Relaxed structures: Pnma YF3(010) on I-42d CuGaSe2(110)

3 cells of YF3(010) on 2 of CuGaSe2(110), with [101] along [1-10]; the film is strained by +4.5% and +0.9% in the plane and −1.3% along its normal. The learned potential PET-MAD placed the film on the substrate, for up to three pairs of terminations. DFT then relaxed up to 6 Å on each side of the interface, with the rest of the substrate held and the rest of the film rigid, and the same atoms of each slab alone.

The strained slab of Pnma YF3(010) alone (108 F and 36 Y atoms), relaxed in r2SCAN+rVV10:
144
Lattice="4.6083 6.4309 0 -8.9742 6.4309 0 0 0 33.6" pbc="T T F"
F -0.794 1.23 7.13
F -4.434 4.446 7.121
F 0.091 4.444 7.118
F -5.221 7.661 7.126
F -0.689 7.678 7.123
F -4.362 10.871 7.12
F -2.015 3.64 8.288
F 2.495 3.639 8.29
Y -5.645 5.849 8.35
F -7.642 6.872 8.259
F -3.096 6.878 8.26
F 1.4 6.853 8.274
F -1.947 10.08 8.285
Y 0.446 2.627 8.354
Y 3.408 5.842 8.352
Y -1.096 5.861 8.351
Y -3.987 9.056 8.352
Y 0.544 9.065 8.353
F -0.851 1.277 9.665
F -4.348 4.512 9.665
F 0.18 4.509 9.666
F -5.29 7.711 9.663
F -0.762 7.724 9.665
F -4.27 10.938 9.664
F -6.574 5.641 10.45
F -2.04 5.646 10.448
F -3.144 2.407 10.453
F 1.38 2.403 10.453
F 2.484 5.636 10.453
F -3.064 8.838 10.453
Y -3.442 4.307 11.743
Y 1.082 4.304 11.743
Y -6.192 7.519 11.744
Y -1.663 7.522 11.744
Y 2.861 7.518 11.745
Y -3.365 10.737 11.743
F -1.027 3.272 11.753
F -8.682 6.471 11.759
F -4.153 6.471 11.758
F 0.377 6.473 11.756
F -5.474 9.702 11.751
F -0.944 9.704 11.751
F -3.176 2.386 13.003
F 1.352 2.386 13.003
F -6.538 5.606 13.004
F -2.01 5.606 13.004
F 2.517 5.606 13.004
F -3.095 8.817 13.003
F -0.917 1.288 13.852
F -4.278 4.507 13.853
F 0.249 4.507 13.853
F -5.364 7.719 13.852
F -0.836 7.719 13.852
F -4.197 10.938 13.853
Y 0.536 2.585 15.114
F -1.887 3.614 15.115
Y -5.712 5.806 15.114
Y -1.185 5.806 15.114
Y 3.343 5.806 15.114
F -7.77 6.837 15.115
F -3.242 6.837 15.115
F 1.285 6.837 15.115
Y -3.91 9.015 15.114
Y 0.617 9.015 15.114
F -6.333 10.045 15.115
F -1.806 10.045 15.115
F -0.917 1.287 16.376
F -4.279 4.509 16.377
F 0.248 4.508 16.377
F -5.364 7.718 16.376
F -0.836 7.718 16.376
F -4.199 10.939 16.377
F -3.177 2.386 17.225
F 1.351 2.386 17.225
F -6.538 5.605 17.225
F -2.011 5.605 17.225
F 2.517 5.605 17.225
F -3.096 8.817 17.225
F -1.037 3.278 18.488
Y -3.464 4.309 18.486
Y 1.063 4.309 18.486
F -8.658 6.489 18.488
F -4.13 6.489 18.488
F 0.397 6.489 18.488
Y -6.19 7.519 18.486
Y -1.662 7.519 18.486
Y 2.865 7.519 18.486
F -5.484 9.709 18.488
F -0.957 9.709 18.488
Y -3.384 10.74 18.486
F -3.176 2.386 19.748
F 1.352 2.386 19.748
F -6.538 5.606 19.749
F -2.01 5.606 19.749
F 2.517 5.606 19.749
F -3.095 8.817 19.748
F -0.917 1.288 20.597
F -4.278 4.507 20.598
F 0.249 4.507 20.598
F -5.364 7.719 20.597
F -0.836 7.719 20.597
F -4.197 10.938 20.598
F -7.751 6.849 21.849
F -3.224 6.849 21.849
F 1.304 6.849 21.849
Y 0.522 2.587 21.868
F -1.896 3.617 21.852
Y -5.715 5.803 21.866
Y -1.188 5.803 21.866
Y 3.339 5.803 21.866
Y -3.924 9.018 21.868
Y 0.603 9.018 21.868
F -6.343 10.048 21.852
F -1.815 10.048 21.852
F -0.886 1.249 23.154
F -4.304 4.488 23.151
F 0.223 4.488 23.151
F -5.333 7.68 23.154
F -0.806 7.68 23.154
F -4.223 10.919 23.151
F -3.109 2.382 23.953
F 1.419 2.382 23.953
F -6.606 5.607 23.955
F -2.078 5.608 23.955
F 2.449 5.607 23.955
F -3.028 8.812 23.953
F -0.904 3.248 25.331
Y -3.39 4.27 25.265
Y 1.138 4.27 25.265
Y -6.258 7.48 25.266
Y -1.73 7.48 25.266
Y 2.797 7.48 25.266
F -5.35 9.679 25.331
F -0.823 9.679 25.331
Y -3.309 10.701 25.265
F -8.787 6.458 25.353
F -4.26 6.458 25.353
F 0.268 6.458 25.353
F -3.014 2.459 26.51
F 1.514 2.459 26.51
F -6.678 5.663 26.502
F -2.15 5.663 26.502
F 2.377 5.663 26.502
F -2.933 8.89 26.51
